Relaxed structures from a DFT study of an adlayer of atomic I on Ir(111)

They can include metastable forms and reference structures, such as a clean host or a free molecule. Learned potentials proposed many of the starting structures, and made any amorphous part.

A slab (I6Ir96), relaxed in rev-vdW-DF2 with the first 64 atoms held:
102
Lattice="10.9144 0 0 -5.4572 9.4522 0 0 0 27.5" pbc="T T F"
Ir 1.364 0.788 6
Ir 4.093 0.788 6
Ir 6.822 0.788 6
Ir 9.55 0.788 6
Ir 0 3.151 6
Ir 2.729 3.151 6
Ir 5.457 3.151 6
Ir 8.186 3.151 6
Ir -1.364 5.514 6
Ir 1.364 5.514 6
Ir 4.093 5.514 6
Ir 6.822 5.514 6
Ir -2.729 7.877 6
Ir 0 7.877 6
Ir 2.729 7.877 6
Ir 5.457 7.877 6
Ir 0 0 8.228
Ir 2.729 0 8.228
Ir 5.457 0 8.228
Ir 8.186 0 8.228
Ir -1.364 2.363 8.228
Ir 1.364 2.363 8.228
Ir 4.093 2.363 8.228
Ir 6.822 2.363 8.228
Ir -2.729 4.726 8.228
Ir 0 4.726 8.228
Ir 2.729 4.726 8.228
Ir 5.457 4.726 8.228
Ir -4.093 7.089 8.228
Ir -1.364 7.089 8.228
Ir 1.364 7.089 8.228
Ir 4.093 7.089 8.228
Ir 0 1.575 10.456
Ir 2.729 1.575 10.456
Ir 5.457 1.575 10.456
Ir 8.186 1.575 10.456
Ir -1.364 3.938 10.456
Ir 1.364 3.938 10.456
Ir 4.093 3.938 10.456
Ir 6.822 3.938 10.456
Ir -2.729 6.301 10.456
Ir 0 6.301 10.456
Ir 2.729 6.301 10.456
Ir 5.457 6.301 10.456
Ir -4.093 8.665 10.456
Ir -1.364 8.665 10.456
Ir 1.364 8.665 10.456
Ir 4.093 8.665 10.456
Ir 1.364 0.788 12.684
Ir 4.093 0.788 12.684
Ir 6.822 0.788 12.684
Ir 9.55 0.788 12.684
Ir 0 3.151 12.684
Ir 2.729 3.151 12.684
Ir 5.457 3.151 12.684
Ir 8.186 3.151 12.684
Ir -1.364 5.514 12.684
Ir 1.364 5.514 12.684
Ir 4.093 5.514 12.684
Ir 6.822 5.514 12.684
Ir -2.729 7.877 12.684
Ir 0 7.877 12.684
Ir 2.729 7.877 12.684
Ir 5.457 7.877 12.684
Ir 0.006 0.001 14.897
Ir 5.462 0.004 14.883
Ir 1.37 2.37 14.883
Ir 4.104 2.36 14.941
Ir 6.82 2.369 14.898
Ir 9.547 2.358 14.927
Ir -2.723 4.722 14.883
Ir 0.014 4.719 14.912
Ir 2.739 4.713 14.931
Ir 5.46 4.727 14.932
Ir -4.081 7.08 14.901
Ir -1.354 7.077 14.92
Ir 1.367 7.094 14.908
Ir 4.084 7.069 14.911
Ir 2.747 9.444 14.905
Ir -2.737 9.45 14.915
Ir 2.752 1.544 17.104
Ir -0.005 1.562 17.091
Ir 5.439 1.574 17.089
Ir 8.222 1.577 17.084
Ir -1.346 3.924 17.088
Ir 1.378 3.906 17.078
Ir 6.835 3.941 17.083
Ir -2.693 6.307 17.099
Ir 0.007 6.33 17.11
Ir 2.729 6.302 17.108
Ir 5.455 6.272 17.078
Ir -4.042 8.657 17.088
Ir -1.364 8.662 17.063
Ir 1.366 8.655 17.067
Ir 4.09 8.668 17.075
Ir 4.121 3.93 17.2
I 6.838 0.82 19.324
I 1.289 2.216 19.348
I 5.453 7.871 19.32
I -2.611 4.751 19.361
I 1.329 6.249 19.478
I 4.404 3.957 19.873

A slab (I6Ir96), relaxed in rev-vdW-DF2 with the first 64 atoms held:
102
Lattice="10.9144 0 0 -5.4572 9.4522 0 0 0 27.5" pbc="T T F"
Ir 1.364 0.788 6
Ir 4.093 0.788 6
Ir 6.822 0.788 6
Ir 9.55 0.788 6
Ir 0 3.151 6
Ir 2.729 3.151 6
Ir 5.457 3.151 6
Ir 8.186 3.151 6
Ir -1.364 5.514 6
Ir 1.364 5.514 6
Ir 4.093 5.514 6
Ir 6.822 5.514 6
Ir -2.729 7.877 6
Ir 0 7.877 6
Ir 2.729 7.877 6
Ir 5.457 7.877 6
Ir 0 0 8.228
Ir 2.729 0 8.228
Ir 5.457 0 8.228
Ir 8.186 0 8.228
Ir -1.364 2.363 8.228
Ir 1.364 2.363 8.228
Ir 4.093 2.363 8.228
Ir 6.822 2.363 8.228
Ir -2.729 4.726 8.228
Ir 0 4.726 8.228
Ir 2.729 4.726 8.228
Ir 5.457 4.726 8.228
Ir -4.093 7.089 8.228
Ir -1.364 7.089 8.228
Ir 1.364 7.089 8.228
Ir 4.093 7.089 8.228
Ir 0 1.575 10.456
Ir 2.729 1.575 10.456
Ir 5.457 1.575 10.456
Ir 8.186 1.575 10.456
Ir -1.364 3.938 10.456
Ir 1.364 3.938 10.456
Ir 4.093 3.938 10.456
Ir 6.822 3.938 10.456
Ir -2.729 6.301 10.456
Ir 0 6.301 10.456
Ir 2.729 6.301 10.456
Ir 5.457 6.301 10.456
Ir -4.093 8.665 10.456
Ir -1.364 8.665 10.456
Ir 1.364 8.665 10.456
Ir 4.093 8.665 10.456
Ir 1.364 0.788 12.684
Ir 4.093 0.788 12.684
Ir 6.822 0.788 12.684
Ir 9.55 0.788 12.684
Ir 0 3.151 12.684
Ir 2.729 3.151 12.684
Ir 5.457 3.151 12.684
Ir 8.186 3.151 12.684
Ir -1.364 5.514 12.684
Ir 1.364 5.514 12.684
Ir 4.093 5.514 12.684
Ir 6.822 5.514 12.684
Ir -2.729 7.877 12.684
Ir 0 7.877 12.684
Ir 2.729 7.877 12.684
Ir 5.457 7.877 12.684
Ir 8.182 0.013 14.905
Ir -1.353 2.356 14.908
Ir 1.37 2.357 14.884
Ir 4.091 2.352 14.939
Ir 6.814 2.354 14.914
Ir -2.724 4.729 14.9
Ir -0.011 4.73 14.91
Ir 2.738 4.723 14.886
Ir 5.478 4.71 14.911
Ir -1.359 7.092 14.882
Ir 1.377 7.078 14.927
Ir 4.096 7.087 14.896
Ir 6.816 7.087 14.946
Ir -2.714 9.444 14.9
Ir 0.008 9.449 14.945
Ir 5.451 9.439 14.91
Ir -0.01 1.586 17.073
Ir 2.744 1.591 17.085
Ir 8.192 1.563 17.073
Ir -1.313 3.944 17.087
Ir 1.365 3.934 17.057
Ir 4.096 3.898 17.077
Ir 6.824 3.949 17.082
Ir -2.727 6.308 17.1
Ir 0.027 6.273 17.104
Ir 2.711 6.273 17.075
Ir 5.491 6.302 17.103
Ir -4.101 8.632 17.095
Ir -1.349 8.657 17.085
Ir 1.385 8.664 17.11
Ir 4.1 8.656 17.103
Ir 5.446 1.569 17.201
I 1.28 0.82 19.33
I 8.257 3.391 19.346
I 4.101 5.394 19.316
I -1.327 7.105 19.353
I 2.757 8.857 19.471
I 5.156 1.561 19.877

A slab (I6Ir96), relaxed in rev-vdW-DF2 with the first 64 atoms held:
102
Lattice="10.9144 0 0 -5.4572 9.4522 0 0 0 27.5" pbc="T T F"
Ir 1.364 0.788 6
Ir 4.093 0.788 6
Ir 6.822 0.788 6
Ir 9.55 0.788 6
Ir 0 3.151 6
Ir 2.729 3.151 6
Ir 5.457 3.151 6
Ir 8.186 3.151 6
Ir -1.364 5.514 6
Ir 1.364 5.514 6
Ir 4.093 5.514 6
Ir 6.822 5.514 6
Ir -2.729 7.877 6
Ir 0 7.877 6
Ir 2.729 7.877 6
Ir 5.457 7.877 6
Ir 0 0 8.228
Ir 2.729 0 8.228
Ir 5.457 0 8.228
Ir 8.186 0 8.228
Ir -1.364 2.363 8.228
Ir 1.364 2.363 8.228
Ir 4.093 2.363 8.228
Ir 6.822 2.363 8.228
Ir -2.729 4.726 8.228
Ir 0 4.726 8.228
Ir 2.729 4.726 8.228
Ir 5.457 4.726 8.228
Ir -4.093 7.089 8.228
Ir -1.364 7.089 8.228
Ir 1.364 7.089 8.228
Ir 4.093 7.089 8.228
Ir 0 1.575 10.456
Ir 2.729 1.575 10.456
Ir 5.457 1.575 10.456
Ir 8.186 1.575 10.456
Ir -1.364 3.938 10.456
Ir 1.364 3.938 10.456
Ir 4.093 3.938 10.456
Ir 6.822 3.938 10.456
Ir -2.729 6.301 10.456
Ir 0 6.301 10.456
Ir 2.729 6.301 10.456
Ir 5.457 6.301 10.456
Ir -4.093 8.665 10.456
Ir -1.364 8.665 10.456
Ir 1.364 8.665 10.456
Ir 4.093 8.665 10.456
Ir 1.364 0.788 12.684
Ir 4.093 0.788 12.684
Ir 6.822 0.788 12.684
Ir 9.55 0.788 12.684
Ir 0 3.151 12.684
Ir 2.729 3.151 12.684
Ir 5.457 3.151 12.684
Ir 8.186 3.151 12.684
Ir -1.364 5.514 12.684
Ir 1.364 5.514 12.684
Ir 4.093 5.514 12.684
Ir 6.822 5.514 12.684
Ir -2.729 7.877 12.684
Ir 0 7.877 12.684
Ir 2.729 7.877 12.684
Ir 5.457 7.877 12.684
Ir 8.181 0.017 14.911
Ir -1.353 2.356 14.908
Ir 1.374 2.36 14.884
Ir 4.095 2.354 14.947
Ir 6.815 2.362 14.924
Ir -0.01 4.725 14.916
Ir 2.739 4.734 14.919
Ir 5.465 4.719 14.884
Ir 8.185 4.716 14.912
Ir -4.089 7.093 14.931
Ir -1.366 7.085 14.881
Ir 1.362 7.082 14.9
Ir 4.098 7.086 14.897
Ir -2.713 9.45 14.896
Ir 5.45 9.44 14.907
Ir 0.008 9.45 14.934
Ir 0.009 1.577 17.067
Ir 2.753 1.592 17.089
Ir 8.203 1.573 17.106
Ir -1.326 3.92 17.108
Ir 1.377 3.941 17.065
Ir 4.072 3.934 17.11
Ir 6.803 3.943 17.075
Ir -2.729 6.293 17.094
Ir 0.007 6.266 17.096
Ir 2.715 6.266 17.085
Ir 5.467 6.312 17.09
Ir -4.09 8.631 17.084
Ir -1.35 8.651 17.078
Ir 1.354 8.681 17.077
Ir 4.116 8.667 17.081
Ir 5.457 1.558 17.205
I 1.399 0.764 19.324
I 2.736 7.877 19.32
I 5.365 4.869 19.353
I -1.394 6.978 19.366
I 8.852 2.817 19.469
I 5.358 1.289 19.878

A slab (I7Ir96), relaxed in rev-vdW-DF2 with the first 64 atoms held:
103
Lattice="10.9144 0 0 -5.4572 9.4522 0 0 0 27.5" pbc="T T F"
Ir 1.364 0.788 6
Ir 4.093 0.788 6
Ir 6.822 0.788 6
Ir 9.55 0.788 6
Ir 0 3.151 6
Ir 2.729 3.151 6
Ir 5.457 3.151 6
Ir 8.186 3.151 6
Ir -1.364 5.514 6
Ir 1.364 5.514 6
Ir 4.093 5.514 6
Ir 6.822 5.514 6
Ir -2.729 7.877 6
Ir 0 7.877 6
Ir 2.729 7.877 6
Ir 5.457 7.877 6
Ir 0 0 8.228
Ir 2.729 0 8.228
Ir 5.457 0 8.228
Ir 8.186 0 8.228
Ir -1.364 2.363 8.228
Ir 1.364 2.363 8.228
Ir 4.093 2.363 8.228
Ir 6.822 2.363 8.228
Ir -2.729 4.726 8.228
Ir 0 4.726 8.228
Ir 2.729 4.726 8.228
Ir 5.457 4.726 8.228
Ir -4.093 7.089 8.228
Ir -1.364 7.089 8.228
Ir 1.364 7.089 8.228
Ir 4.093 7.089 8.228
Ir 0 1.575 10.456
Ir 2.729 1.575 10.456
Ir 5.457 1.575 10.456
Ir 8.186 1.575 10.456
Ir -1.364 3.938 10.456
Ir 1.364 3.938 10.456
Ir 4.093 3.938 10.456
Ir 6.822 3.938 10.456
Ir -2.729 6.301 10.456
Ir 0 6.301 10.456
Ir 2.729 6.301 10.456
Ir 5.457 6.301 10.456
Ir -4.093 8.665 10.456
Ir -1.364 8.665 10.456
Ir 1.364 8.665 10.456
Ir 4.093 8.665 10.456
Ir 1.364 0.788 12.684
Ir 4.093 0.788 12.684
Ir 6.822 0.788 12.684
Ir 9.55 0.788 12.684
Ir 0 3.151 12.684
Ir 2.729 3.151 12.684
Ir 5.457 3.151 12.684
Ir 8.186 3.151 12.684
Ir -1.364 5.514 12.684
Ir 1.364 5.514 12.684
Ir 4.093 5.514 12.684
Ir 6.822 5.514 12.684
Ir -2.729 7.877 12.684
Ir 0 7.877 12.684
Ir 2.729 7.877 12.684
Ir 5.457 7.877 12.684
Ir 0.006 0.001 14.895
Ir 1.372 2.368 14.881
Ir 4.106 2.353 14.94
Ir 6.82 2.364 14.893
Ir 9.548 2.362 14.915
Ir -2.722 4.726 14.88
Ir 0.011 4.725 14.91
Ir 2.738 4.713 14.928
Ir 5.459 4.725 14.929
Ir -4.078 7.083 14.898
Ir -1.355 7.093 14.943
Ir 1.362 7.098 14.908
Ir 4.083 7.068 14.905
Ir -2.728 9.444 14.932
Ir -0.009 9.447 14.911
Ir 2.741 9.444 14.902
Ir -0.009 1.562 17.083
Ir 2.741 1.564 17.091
Ir 5.448 1.583 17.085
Ir 8.225 1.577 17.074
Ir -1.35 3.924 17.08
Ir 1.375 3.909 17.075
Ir 6.831 3.938 17.082
Ir -2.711 6.292 17.082
Ir 0.017 6.312 17.102
Ir 2.733 6.296 17.102
Ir 5.451 6.27 17.074
Ir -4.071 8.658 17.074
Ir 1.376 8.654 17.069
Ir 4.083 8.665 17.068
Ir 4.121 3.927 17.199
Ir -1.375 8.661 17.198
I 6.932 0.873 19.306
I 1.254 2.269 19.333
I -2.63 4.718 19.348
I 5.391 7.873 19.314
I 1.371 6.285 19.457
I 4.392 3.938 19.869
I -1.635 8.649 19.869

A slab (I7Ir96), relaxed in rev-vdW-DF2 with the first 64 atoms held:
103
Lattice="10.9144 0 0 -5.4572 9.4522 0 0 0 27.5" pbc="T T F"
Ir 1.364 0.788 6
Ir 4.093 0.788 6
Ir 6.822 0.788 6
Ir 9.55 0.788 6
Ir 0 3.151 6
Ir 2.729 3.151 6
Ir 5.457 3.151 6
Ir 8.186 3.151 6
Ir -1.364 5.514 6
Ir 1.364 5.514 6
Ir 4.093 5.514 6
Ir 6.822 5.514 6
Ir -2.729 7.877 6
Ir 0 7.877 6
Ir 2.729 7.877 6
Ir 5.457 7.877 6
Ir 0 0 8.228
Ir 2.729 0 8.228
Ir 5.457 0 8.228
Ir 8.186 0 8.228
Ir -1.364 2.363 8.228
Ir 1.364 2.363 8.228
Ir 4.093 2.363 8.228
Ir 6.822 2.363 8.228
Ir -2.729 4.726 8.228
Ir 0 4.726 8.228
Ir 2.729 4.726 8.228
Ir 5.457 4.726 8.228
Ir -4.093 7.089 8.228
Ir -1.364 7.089 8.228
Ir 1.364 7.089 8.228
Ir 4.093 7.089 8.228
Ir 0 1.575 10.456
Ir 2.729 1.575 10.456
Ir 5.457 1.575 10.456
Ir 8.186 1.575 10.456
Ir -1.364 3.938 10.456
Ir 1.364 3.938 10.456
Ir 4.093 3.938 10.456
Ir 6.822 3.938 10.456
Ir -2.729 6.301 10.456
Ir 0 6.301 10.456
Ir 2.729 6.301 10.456
Ir 5.457 6.301 10.456
Ir -4.093 8.665 10.456
Ir -1.364 8.665 10.456
Ir 1.364 8.665 10.456
Ir 4.093 8.665 10.456
Ir 1.364 0.788 12.684
Ir 4.093 0.788 12.684
Ir 6.822 0.788 12.684
Ir 9.55 0.788 12.684
Ir 0 3.151 12.684
Ir 2.729 3.151 12.684
Ir 5.457 3.151 12.684
Ir 8.186 3.151 12.684
Ir -1.364 5.514 12.684
Ir 1.364 5.514 12.684
Ir 4.093 5.514 12.684
Ir 6.822 5.514 12.684
Ir -2.729 7.877 12.684
Ir 0 7.877 12.684
Ir 2.729 7.877 12.684
Ir 5.457 7.877 12.684
Ir 2.736 0 14.88
Ir 5.468 -0.001 14.91
Ir 9.54 2.342 14.905
Ir 1.379 2.357 14.898
Ir 4.102 2.367 14.944
Ir 6.82 2.372 14.908
Ir -2.716 4.718 14.902
Ir 0.006 4.727 14.895
Ir 2.729 4.718 14.932
Ir 5.448 4.721 14.911
Ir -4.095 7.09 14.893
Ir -1.367 7.088 14.915
Ir 1.371 7.094 14.881
Ir 4.106 7.079 14.94
Ir 2.738 9.439 14.928
Ir -5.455 9.451 14.929
Ir -0.006 1.544 17.074
Ir 2.746 1.566 17.082
Ir 5.474 1.586 17.102
Ir 8.19 1.569 17.102
Ir -1.374 3.939 17.069
Ir 1.386 3.932 17.074
Ir 6.833 3.927 17.069
Ir -2.689 6.303 17.074
Ir -0.009 6.288 17.083
Ir 2.741 6.29 17.091
Ir 5.448 6.309 17.084
Ir -1.35 8.65 17.08
Ir 1.375 8.635 17.074
Ir -4.083 8.664 17.082
Ir 4.082 3.934 17.198
Ir 4.121 8.653 17.199
I -0.065 3.146 19.314
I 6.931 5.598 19.305
I 1.254 6.994 19.333
I -2.629 9.444 19.348
I 6.828 1.555 19.457
I 3.822 3.921 19.87
I 4.392 8.663 19.869

A slab (I7Ir96), relaxed in rev-vdW-DF2 with the first 64 atoms held:
103
Lattice="10.9144 0 0 -5.4572 9.4522 0 0 0 27.5" pbc="T T F"
Ir 1.364 0.788 6
Ir 4.093 0.788 6
Ir 6.822 0.788 6
Ir 9.55 0.788 6
Ir 0 3.151 6
Ir 2.729 3.151 6
Ir 5.457 3.151 6
Ir 8.186 3.151 6
Ir -1.364 5.514 6
Ir 1.364 5.514 6
Ir 4.093 5.514 6
Ir 6.822 5.514 6
Ir -2.729 7.877 6
Ir 0 7.877 6
Ir 2.729 7.877 6
Ir 5.457 7.877 6
Ir 0 0 8.228
Ir 2.729 0 8.228
Ir 5.457 0 8.228
Ir 8.186 0 8.228
Ir -1.364 2.363 8.228
Ir 1.364 2.363 8.228
Ir 4.093 2.363 8.228
Ir 6.822 2.363 8.228
Ir -2.729 4.726 8.228
Ir 0 4.726 8.228
Ir 2.729 4.726 8.228
Ir 5.457 4.726 8.228
Ir -4.093 7.089 8.228
Ir -1.364 7.089 8.228
Ir 1.364 7.089 8.228
Ir 4.093 7.089 8.228
Ir 0 1.575 10.456
Ir 2.729 1.575 10.456
Ir 5.457 1.575 10.456
Ir 8.186 1.575 10.456
Ir -1.364 3.938 10.456
Ir 1.364 3.938 10.456
Ir 4.093 3.938 10.456
Ir 6.822 3.938 10.456
Ir -2.729 6.301 10.456
Ir 0 6.301 10.456
Ir 2.729 6.301 10.456
Ir 5.457 6.301 10.456
Ir -4.093 8.665 10.456
Ir -1.364 8.665 10.456
Ir 1.364 8.665 10.456
Ir 4.093 8.665 10.456
Ir 1.364 0.788 12.684
Ir 4.093 0.788 12.684
Ir 6.822 0.788 12.684
Ir 9.55 0.788 12.684
Ir 0 3.151 12.684
Ir 2.729 3.151 12.684
Ir 5.457 3.151 12.684
Ir 8.186 3.151 12.684
Ir -1.364 5.514 12.684
Ir 1.364 5.514 12.684
Ir 4.093 5.514 12.684
Ir 6.822 5.514 12.684
Ir -2.729 7.877 12.684
Ir 0 7.877 12.684
Ir 2.729 7.877 12.684
Ir 5.457 7.877 12.684
Ir 0.009 0.011 14.911
Ir -1.355 2.361 14.929
Ir 1.368 2.376 14.929
Ir 4.111 2.353 14.926
Ir 6.828 2.362 14.898
Ir -2.727 4.724 14.882
Ir 0.001 4.722 14.894
Ir 2.742 4.713 14.91
Ir 5.459 4.719 14.93
Ir -4.084 7.083 14.895
Ir -1.362 7.093 14.933
Ir 1.362 7.099 14.904
Ir 4.089 7.072 14.904
Ir -2.738 9.441 14.927
Ir -0.01 9.447 14.909
Ir 2.749 9.448 14.903
Ir 2.739 1.568 17.074
Ir 5.446 1.573 17.081
Ir 8.23 1.571 17.073
Ir -1.354 3.928 17.08
Ir 1.379 3.915 17.081
Ir 6.828 3.935 17.085
Ir -2.715 6.297 17.077
Ir -0.01 6.327 17.072
Ir 2.75 6.307 17.08
Ir 5.451 6.264 17.073
Ir 1.377 8.644 17.075
Ir -4.072 8.672 17.088
Ir 4.086 8.663 17.071
Ir 0.026 1.588 17.179
Ir 4.113 3.912 17.172
Ir -1.379 8.664 17.178
I 6.972 0.745 19.295
I -2.72 4.724 19.338
I 1.327 5.639 19.297
I 5.376 7.772 19.294
I 0.176 1.846 19.833
I 4.258 3.631 19.824
I -1.672 8.663 19.833

A slab (I8Ir96), relaxed in rev-vdW-DF2 with the first 64 atoms held:
104
Lattice="10.9144 0 0 -5.4572 9.4522 0 0 0 27.5" pbc="T T F"
Ir 1.364 0.788 6
Ir 4.093 0.788 6
Ir 6.822 0.788 6
Ir 9.55 0.788 6
Ir 0 3.151 6
Ir 2.729 3.151 6
Ir 5.457 3.151 6
Ir 8.186 3.151 6
Ir -1.364 5.514 6
Ir 1.364 5.514 6
Ir 4.093 5.514 6
Ir 6.822 5.514 6
Ir -2.729 7.877 6
Ir 0 7.877 6
Ir 2.729 7.877 6
Ir 5.457 7.877 6
Ir 0 0 8.228
Ir 2.729 0 8.228
Ir 5.457 0 8.228
Ir 8.186 0 8.228
Ir -1.364 2.363 8.228
Ir 1.364 2.363 8.228
Ir 4.093 2.363 8.228
Ir 6.822 2.363 8.228
Ir -2.729 4.726 8.228
Ir 0 4.726 8.228
Ir 2.729 4.726 8.228
Ir 5.457 4.726 8.228
Ir -4.093 7.089 8.228
Ir -1.364 7.089 8.228
Ir 1.364 7.089 8.228
Ir 4.093 7.089 8.228
Ir 0 1.575 10.456
Ir 2.729 1.575 10.456
Ir 5.457 1.575 10.456
Ir 8.186 1.575 10.456
Ir -1.364 3.938 10.456
Ir 1.364 3.938 10.456
Ir 4.093 3.938 10.456
Ir 6.822 3.938 10.456
Ir -2.729 6.301 10.456
Ir 0 6.301 10.456
Ir 2.729 6.301 10.456
Ir 5.457 6.301 10.456
Ir -4.093 8.665 10.456
Ir -1.364 8.665 10.456
Ir 1.364 8.665 10.456
Ir 4.093 8.665 10.456
Ir 1.364 0.788 12.684
Ir 4.093 0.788 12.684
Ir 6.822 0.788 12.684
Ir 9.55 0.788 12.684
Ir 0 3.151 12.684
Ir 2.729 3.151 12.684
Ir 5.457 3.151 12.684
Ir 8.186 3.151 12.684
Ir -1.364 5.514 12.684
Ir 1.364 5.514 12.684
Ir 4.093 5.514 12.684
Ir 6.822 5.514 12.684
Ir -2.729 7.877 12.684
Ir 0 7.877 12.684
Ir 2.729 7.877 12.684
Ir 5.457 7.877 12.684
Ir 2.736 0.01 14.906
Ir 8.193 0.01 14.906
Ir -1.35 2.354 14.907
Ir 1.358 2.354 14.909
Ir 4.107 2.354 14.907
Ir 6.815 2.354 14.909
Ir -2.721 4.736 14.906
Ir 0.005 4.714 14.931
Ir 2.736 4.736 14.906
Ir 5.462 4.714 14.931
Ir -1.35 7.08 14.907
Ir 1.358 7.08 14.909
Ir 4.107 7.08 14.907
Ir 6.815 7.08 14.909
Ir 0.005 9.44 14.931
Ir 5.462 9.44 14.931
Ir 2.739 1.552 17.073
Ir 8.196 1.552 17.073
Ir -1.329 3.934 17.076
Ir 1.348 3.935 17.076
Ir 4.128 3.934 17.076
Ir 6.805 3.935 17.076
Ir -2.719 6.278 17.073
Ir 2.739 6.278 17.073
Ir -4.109 8.661 17.076
Ir -1.329 8.66 17.076
Ir 1.348 8.661 17.076
Ir 4.128 8.66 17.076
Ir 0.013 1.532 17.192
Ir 5.47 1.532 17.192
Ir 0.013 6.258 17.192
Ir 5.47 6.258 17.192
I 2.739 3.218 19.238
I 8.197 3.218 19.238
I -2.718 7.944 19.238
I 2.74 7.944 19.238
I 0.016 1.205 19.901
I 5.473 1.205 19.901
I 0.016 5.932 19.901
I 5.473 5.931 19.901

A slab (I8Ir96), relaxed in rev-vdW-DF2 with the first 64 atoms held:
104
Lattice="10.9144 0 0 -5.4572 9.4522 0 0 0 27.5" pbc="T T F"
Ir 1.364 0.788 6
Ir 4.093 0.788 6
Ir 6.822 0.788 6
Ir 9.55 0.788 6
Ir 0 3.151 6
Ir 2.729 3.151 6
Ir 5.457 3.151 6
Ir 8.186 3.151 6
Ir -1.364 5.514 6
Ir 1.364 5.514 6
Ir 4.093 5.514 6
Ir 6.822 5.514 6
Ir -2.729 7.877 6
Ir 0 7.877 6
Ir 2.729 7.877 6
Ir 5.457 7.877 6
Ir 0 0 8.228
Ir 2.729 0 8.228
Ir 5.457 0 8.228
Ir 8.186 0 8.228
Ir -1.364 2.363 8.228
Ir 1.364 2.363 8.228
Ir 4.093 2.363 8.228
Ir 6.822 2.363 8.228
Ir -2.729 4.726 8.228
Ir 0 4.726 8.228
Ir 2.729 4.726 8.228
Ir 5.457 4.726 8.228
Ir -4.093 7.089 8.228
Ir -1.364 7.089 8.228
Ir 1.364 7.089 8.228
Ir 4.093 7.089 8.228
Ir 0 1.575 10.456
Ir 2.729 1.575 10.456
Ir 5.457 1.575 10.456
Ir 8.186 1.575 10.456
Ir -1.364 3.938 10.456
Ir 1.364 3.938 10.456
Ir 4.093 3.938 10.456
Ir 6.822 3.938 10.456
Ir -2.729 6.301 10.456
Ir 0 6.301 10.456
Ir 2.729 6.301 10.456
Ir 5.457 6.301 10.456
Ir -4.093 8.665 10.456
Ir -1.364 8.665 10.456
Ir 1.364 8.665 10.456
Ir 4.093 8.665 10.456
Ir 1.364 0.788 12.684
Ir 4.093 0.788 12.684
Ir 6.822 0.788 12.684
Ir 9.55 0.788 12.684
Ir 0 3.151 12.684
Ir 2.729 3.151 12.684
Ir 5.457 3.151 12.684
Ir 8.186 3.151 12.684
Ir -1.364 5.514 12.684
Ir 1.364 5.514 12.684
Ir 4.093 5.514 12.684
Ir 6.822 5.514 12.684
Ir -2.729 7.877 12.684
Ir 0 7.877 12.684
Ir 2.729 7.877 12.684
Ir 5.457 7.877 12.684
Ir 2.733 0.004 14.871
Ir 8.189 0.005 14.884
Ir -1.355 2.358 14.93
Ir 1.361 2.36 14.905
Ir 4.106 2.361 14.902
Ir 6.827 2.358 14.929
Ir -2.724 4.737 14.913
Ir -0.008 4.726 14.938
Ir 2.734 4.725 14.874
Ir 5.472 4.727 14.939
Ir -1.35 7.085 14.902
Ir 1.366 7.08 14.929
Ir 4.1 7.081 14.924
Ir 6.818 7.084 14.902
Ir -5.454 9.445 14.923
Ir 0.006 9.446 14.925
Ir 2.739 1.566 17.046
Ir 8.195 1.541 17.081
Ir -1.354 3.941 17.102
Ir 1.353 3.916 17.069
Ir 4.124 3.915 17.068
Ir 6.828 3.941 17.1
Ir -2.721 6.293 17.074
Ir 2.737 6.277 17.076
Ir 4.115 8.648 17.079
Ir -4.11 8.675 17.059
Ir -1.332 8.675 17.059
Ir 1.361 8.65 17.081
Ir 0.03 1.567 17.166
Ir 5.446 1.567 17.169
Ir 0.015 6.294 17.207
Ir 5.462 6.296 17.213
I 2.743 4.58 19.229
I -2.719 8.05 19.226
I 2.742 9.267 19.304
I 8.194 3.859 19.42
I 0.423 1.596 19.823
I 5.059 1.604 19.827
I 0.076 6.397 19.944
I 5.405 6.402 19.944
